Relaxed structures: amorphous Fe56Co23B21

A learned potential made each cell by melting and quenching, and DFT then relaxed it at 0 K.

A cell of the glass, with its volume free (21 B, 23 Co and 56 Fe atoms), relaxed in r2SCAN:
100
Lattice="10.0993 0 0 0 10.0993 0 0 0 10.0993" pbc="T T T"
Fe 1.533 8.147 0.152
Co 7.078 4.183 0.365
B 1.995 5.945 0.412
Fe 10.052 1.865 0.528
Fe 5.635 6.092 0.57
Co 5.038 2.756 0.671
Fe 2.703 2.318 0.828
Co 4.631 8.319 0.92
B 0.55 9.983 0.927
Co 9.229 8.079 1.055
B 8.654 3.206 1.171
Fe 3.572 4.637 1.198
Fe 2.795 9.869 1.2
Fe 0.892 4.077 1.339
B 3.22 6.807 1.342
Fe 8.893 5.334 1.718
Fe 6.305 0.397 1.834
Fe 8.711 0.412 1.829
B 5.576 4.389 1.808
Fe 7.067 7.575 2.014
Fe 0.872 6.628 2.051
Fe 6.877 2.694 2.281
Fe 4.156 1.356 2.467
Fe 1.2 1.3 2.584
Fe 4.895 6.332 2.801
Fe 0.546 8.986 2.764
Co 2.984 8.119 2.862
Co 2.281 3.324 3.067
Fe 6.996 5.092 3.121
B 2.717 0.042 3.236
Fe 9.277 2.963 3.163
Fe 2.657 5.623 3.174
Fe 5.257 8.826 3.255
Fe 4.728 3.6 3.548
B 7.676 1.245 3.556
Fe 9.071 7.053 3.641
Fe 7.746 9.186 3.756
Fe 0.418 4.963 4.091
Fe 9.557 0.771 4.207
Co 1.441 7.295 4.408
Fe 5.735 1.051 4.49
Fe 6.509 7.081 4.53
Fe 6.995 3.057 4.63
Fe 3.275 1.764 4.718
B 9.802 8.692 4.789
Fe 1.46 9.939 4.816
Fe 3.781 9.569 4.894
Fe 3.886 7.124 4.972
Co 1.173 2.517 5.073
Fe 2.828 4.463 5.175
Fe 8.297 5.277 5.173
Co 5.432 5.181 5.379
Co 9.127 2.995 5.629
Fe 7.854 0.541 5.779
Co 5.947 8.949 5.925
Fe 8.181 7.939 5.982
B 10.045 1.251 6.126
Fe 4.813 3.043 6.11
Fe 0.117 6.773 6.115
B 6.858 6.216 6.545
Co 2.169 8.264 6.457
B 6.505 1.909 6.648
B 2.584 2.877 6.551
Co 7.115 3.924 6.745
Co 10.048 9.502 6.703
Fe 0.861 4.582 6.755
B 3.983 8.963 6.771
Co 2.267 0.668 6.9
Co 4.67 0.851 6.965
Fe 4.703 7.03 7.221
B 9.076 3.829 7.432
Fe 3.66 4.747 7.4
Co 8.621 5.777 7.639
B 8.244 9.363 7.559
Co 8.392 1.922 7.732
Fe 0.716 2.377 7.703
Fe 6.961 7.739 8.009
B 5.251 9.078 7.998
Co 6.715 0.334 8.1
Fe 1.691 6.691 8.123
B 1.253 8.952 8.181
Fe 6.01 5.355 8.349
Fe 3.351 2.404 8.484
Co 5.789 2.815 8.473
Fe 9.447 7.875 8.472
B 7.67 3.929 8.604
Co 3.309 8.831 8.673
Co 2.126 4.441 9.183
B 5.247 7.751 9.187
Fe 1.683 0.621 9.312
Fe 9.354 10.065 9.318
Fe 9.516 3.905 9.442
B 4.321 4.263 9.372
Fe 3.675 6.384 9.405
B 1.307 2.743 9.56
Fe 4.736 0.59 9.736
Co 0.129 6.067 9.837
Fe 7.885 6.445 9.888
Fe 7.422 1.756 10.017
Fe 6.98 9.053 10.054

A cell of the glass, with its volume free (21 B, 23 Co and 56 Fe atoms), relaxed in r2SCAN:
100
Lattice="10.1149 0 0 0 10.1149 0 0 0 10.1149" pbc="T T T"
B 8.84 2.969 0.071
Fe 1.999 6.105 0.293
Co 3.833 7.466 0.266
B 7.708 9.767 0.29
Fe 4.595 2.302 0.49
Fe 2.294 3.682 0.646
B 10.113 6.852 0.604
Co 1.388 8.553 0.55
Fe 1.949 1.121 0.738
Fe 5.926 6.691 0.932
Fe 5.982 0.43 1.204
Co 8.343 1.317 1.322
Fe 0.344 2.781 1.693
Fe 8.376 6.117 1.653
B 3.886 0.876 1.829
Fe 5.944 4.57 1.756
Fe 8.355 3.799 1.859
Co 3.592 5.267 2.023
Fe 7.622 8.596 2.006
Co 0.704 5.317 2.14
Fe 0.208 0.294 2.273
Fe 0.001 7.923 2.34
Co 2.588 9.531 2.29
Fe 4.953 8.514 2.39
Fe 6.278 2.352 2.474
Co 3.835 2.868 2.539
Fe 2.429 7.192 2.678
B 2.029 3.853 2.755
B 6.73 6.608 2.776
Fe 2.094 1.726 3.463
Co 8.554 2.005 3.545
B 9.339 5.395 3.488
Fe 6.741 0.028 3.625
B 5.1 3.916 3.623
Co 4.444 0.5 3.71
Fe 7.295 4.611 3.825
Fe 4.962 6.18 3.788
Fe 8.356 7.069 3.907
B 6.487 7.929 3.884
B 3.347 8.919 3.974
Fe 0.303 3.737 4.07
Fe 9.171 9.411 4.122
Co 3.135 4.566 4.389
Co 1.337 9.215 4.353
Co 0.603 6.842 4.496
Co 6.245 2.225 4.715
Co 2.955 7.215 4.94
Fe 0.351 1.382 5.006
Fe 3.934 2.293 5.18
Fe 4.999 8.443 5.196
B 1.976 3.167 5.37
Co 8.005 0.841 5.541
Co 7.401 8.75 5.536
Fe 5.565 4.247 5.572
Fe 9.145 5.322 5.649
Fe 8.327 3.152 5.651
Fe 6.761 6.406 5.713
B 8.873 7.447 5.8
Co 3.081 9.845 5.86
Co 5.489 0.39 6.225
Fe 1.709 5.426 6.157
Fe 4.469 6.296 6.428
B 0.996 9.991 6.352
Fe 0.426 3.414 6.648
Co 2.063 1.712 6.821
B 0.034 6.847 6.761
Fe 1.767 8.033 6.811
Fe 3.623 3.958 7.07
Fe 9.56 1.202 7.232
B 4.398 1.927 7.213
Fe 6.73 2.29 7.204
B 7.382 0.177 7.305
Fe 9.3 8.861 7.352
Fe 6.41 8.373 7.512
B 10.093 5.292 7.634
B 3.656 0.431 7.747
Fe 6.286 4.574 7.774
Fe 8.22 6.325 7.774
Co 4.073 8.57 7.901
Fe 8.689 3.697 8.146
Fe 3.037 6.254 8.231
Fe 1.664 9.954 8.394
B 5.055 2.957 8.512
Fe 1.658 4.292 8.54
Fe 5.567 0.734 8.688
Fe 5.578 6.599 8.676
B 7.716 9.416 8.739
Co 0.498 7.025 8.751
Fe 3.069 2.131 8.884
B 2.346 8.039 8.978
Fe 8.061 1.343 9.08
Fe 0.467 2.197 9.298
Fe 4.357 4.677 9.652
Co 7.351 5.195 9.819
Fe 8.25 7.631 9.799
Fe 9.753 9.787 9.779
Co 6.692 2.982 9.94
Fe 9.873 4.869 9.946
Fe 5.936 8.706 9.901
Fe 3.704 9.844 10.019

A cell of the glass, with its volume free (21 B, 23 Co and 56 Fe atoms), relaxed in r2SCAN:
100
Lattice="10.1085 0 0 0 10.1085 0 0 0 10.1085" pbc="T T T"
B 2.662 3.26 0.009
Fe 4.612 2.35 0.116
Co 4.997 5.251 0.082
B 3.7 0.266 0.228
Fe 4.811 8.362 0.16
B 7.019 5.266 0.26
Co 2.664 5.386 0.424
B 8.797 0.439 0.595
Fe 8.612 6.768 0.847
Co 5.648 0.392 0.938
Fe 2.222 1.433 1.106
Fe 1.056 3.858 1.2
Co 2.501 9.155 1.32
Fe 7.474 1.833 1.382
Co 8.508 4.329 1.387
Fe 7.322 8.949 1.472
Fe 9.945 9.073 1.606
Fe 9.972 1.774 1.694
Fe 6.181 6.566 1.75
Fe 6.151 4.015 1.879
B 4.297 5.313 1.931
Fe 3.724 3.411 2.034
Fe 3.517 7.134 1.978
B 5.471 2.034 2.078
B 10.019 5.742 2.099
Co 3.877 0.919 2.618
Fe 4.981 8.87 2.564
Co 1.796 2.636 3.144
Fe 2.19 5.326 3.056
Co 8.655 7.554 3.051
Fe 1.289 0.218 3.245
Fe 1.313 7.695 3.207
Fe 8.798 0.182 3.286
Fe 9.995 3.978 3.274
Co 6.457 0.487 3.38
Co 8.098 2.679 3.428
B 3.067 9.084 3.358
B 10.067 1.875 3.949
Fe 7.473 5.063 3.934
Fe 4.939 5.298 3.85
Fe 6.362 7.493 3.854
Fe 5.694 2.69 3.998
Co 9.915 6.037 4.258
Fe 3.726 7.308 4.425
Co 3.523 3.535 4.522
Co 3.045 1.159 4.701
B 1.426 2.46 5.019
Fe 9.743 8.686 5.021
Fe 4.855 9.454 4.972
B 8.081 6.947 5.109
Co 1.516 4.487 5.156
Fe 7.374 9.078 5.238
Co 8.37 1.265 5.344
B 7.444 3.226 5.27
Fe 2.174 9.108 5.314
Fe 0.604 0.739 5.706
Fe 9.65 3.279 5.677
B 4.469 2.193 5.783
Fe 1.628 6.78 5.753
Fe 5.679 3.961 5.976
B 9.636 6.914 6.001
Fe 6.017 6.663 6.087
Fe 6.203 1.019 6.301
Co 8.068 5.039 6.276
Fe 3.818 5.541 6.279
Fe 2.64 2.826 6.7
Fe 3.683 0.479 6.844
Co 3.678 8.071 6.768
B 2.035 4.896 7.02
Co 8.201 7.417 7.225
Fe 8.558 10.028 7.217
Fe 7.632 2.826 7.407
Fe 0.107 5.639 7.351
Fe 0.498 8.455 7.505
Fe 6.149 8.829 7.523
B 1.604 0.234 7.558
B 9.388 3.79 7.726
Fe 0.054 1.787 7.774
Co 5.077 2.48 7.812
Fe 6.065 5.004 8.05
Fe 2.128 6.505 8.327
Co 3.609 4.26 8.425
Fe 4.453 6.819 8.504
Fe 1.203 3.889 8.61
Fe 4.985 0.319 8.756
Co 2.65 1.583 8.793
Fe 8.344 5.186 8.819
Fe 2.764 9.098 8.812
B 9.42 7.016 8.856
Fe 7.369 0.963 9.117
Fe 6.821 7.155 9.333
Fe 8.64 8.868 9.387
Fe 0.515 0.21 9.59
B 6.539 9.227 9.591
Fe 9.131 2.85 9.703
Co 6.735 3.361 9.664
B 1.002 2.277 9.876
Co 0.222 5.539 10.01
B 2.974 7.419 10.09
Fe 0.914 7.765 10.091

A cell of the glass, with its volume free (21 B, 23 Co and 56 Fe atoms), relaxed in r2SCAN:
100
Lattice="10.1026 0 0 0 10.1026 0 0 0 10.1026" pbc="T T T"
Fe 0.537 9.132 0.143
B 0.287 4.531 0.17
Fe 4.222 3.766 0.366
Co 8.409 4.116 0.389
B 2.564 2.354 0.55
Fe 6.215 10.071 0.592
Fe 0.112 2.213 0.74
Co 6.205 5.337 0.672
B 2.665 9.607 0.688
Fe 4.07 1.033 0.783
Co 4.228 8.334 0.834
Fe 8.576 0.008 0.89
Co 6.808 7.741 1.045
Co 6.111 2.7 1.323
Co 3.376 5.868 1.314
Fe 1.897 4.018 1.506
B 8.236 5.854 1.794
B 5.159 6.753 1.764
Fe 1.862 7.998 1.832
Fe 1.742 0.887 1.89
Co 0.582 6.025 1.909
Fe 8.961 7.859 1.891
B 5.445 8.508 2.446
Fe 9.756 3.862 2.566
Co 7.402 4.273 2.638
Fe 8.047 1.803 2.733
Fe 3.663 2.454 2.704
Fe 5.578 0.782 2.825
Fe 4.983 4.726 2.781
Fe 3.544 9.679 2.813
B 0.226 1.872 2.942
Fe 7.314 9.359 2.885
Fe 9.946 9.941 3.027
Fe 6.676 6.69 3.248
B 0.225 7.928 3.347
Fe 3.926 7.236 3.397
Fe 2.654 5.114 3.621
Co 9.113 6.05 3.672
B 1.646 8.954 3.675
Fe 6.017 2.761 4.085
Fe 1.435 3.125 4.178
B 6.531 4.807 4.328
B 8.446 0.089 4.377
Fe 1.849 0.842 4.461
B 0.499 4.928 4.497
Co 1.412 6.91 4.482
Fe 8.527 8.167 4.539
Fe 5.549 8.686 4.578
Fe 4.238 0.928 4.878
Fe 9.479 1.691 4.864
Fe 8.438 4.011 4.898
Fe 3.923 3.365 5.074
Fe 3.107 8.786 5.122
Fe 4.905 5.675 5.216
Fe 6.737 0.676 5.309
B 3.198 6.73 5.429
Fe 7.325 6.245 5.674
Fe 0.608 9.013 5.691
Fe 2.088 4.923 6.037
Fe 9.811 6.194 6.018
Fe 6.284 3.888 6.248
Co 0.183 3.566 6.272
B 8.781 7.905 6.525
B 5.09 9.87 6.479
Co 8.646 9.883 6.515
Co 2.459 2.487 6.685
Co 0.592 1.181 6.794
Fe 6.716 8.429 6.793
Fe 2.883 0.146 6.941
Fe 5.18 1.856 6.964
Co 8.147 2.113 7.002
B 3.743 6.038 6.972
Fe 4.356 7.971 6.989
Fe 1.961 7.307 7.097
Co 4.08 4.169 7.51
Fe 8.251 4.352 7.499
Co 5.87 5.934 7.737
Co 8.198 6.599 7.872
B 1.145 9.535 7.851
B 2.419 5.449 8.033
Fe 6.802 0.38 8.106
Co 10.081 7.991 8.108
Fe 0.306 5.337 8.157
Co 9.991 2.877 8.586
Fe 9.43 0.508 8.674
Co 3.717 2.2 8.731
Fe 4.482 10.047 8.716
Fe 6.095 3.56 8.792
Co 5.621 8.133 9.018
Fe 1.984 3.74 9.118
B 7.374 5.191 9.131
Fe 3.92 6.314 9.12
Fe 2.647 8.492 9.067
Co 8.043 8.683 9.172
Fe 1.818 0.919 9.261
B 7.012 6.831 9.422
B 5.586 1.654 9.533
Fe 7.756 1.989 9.77
Fe 1.569 6.4 9.842
Fe 9.163 6.472 10.04
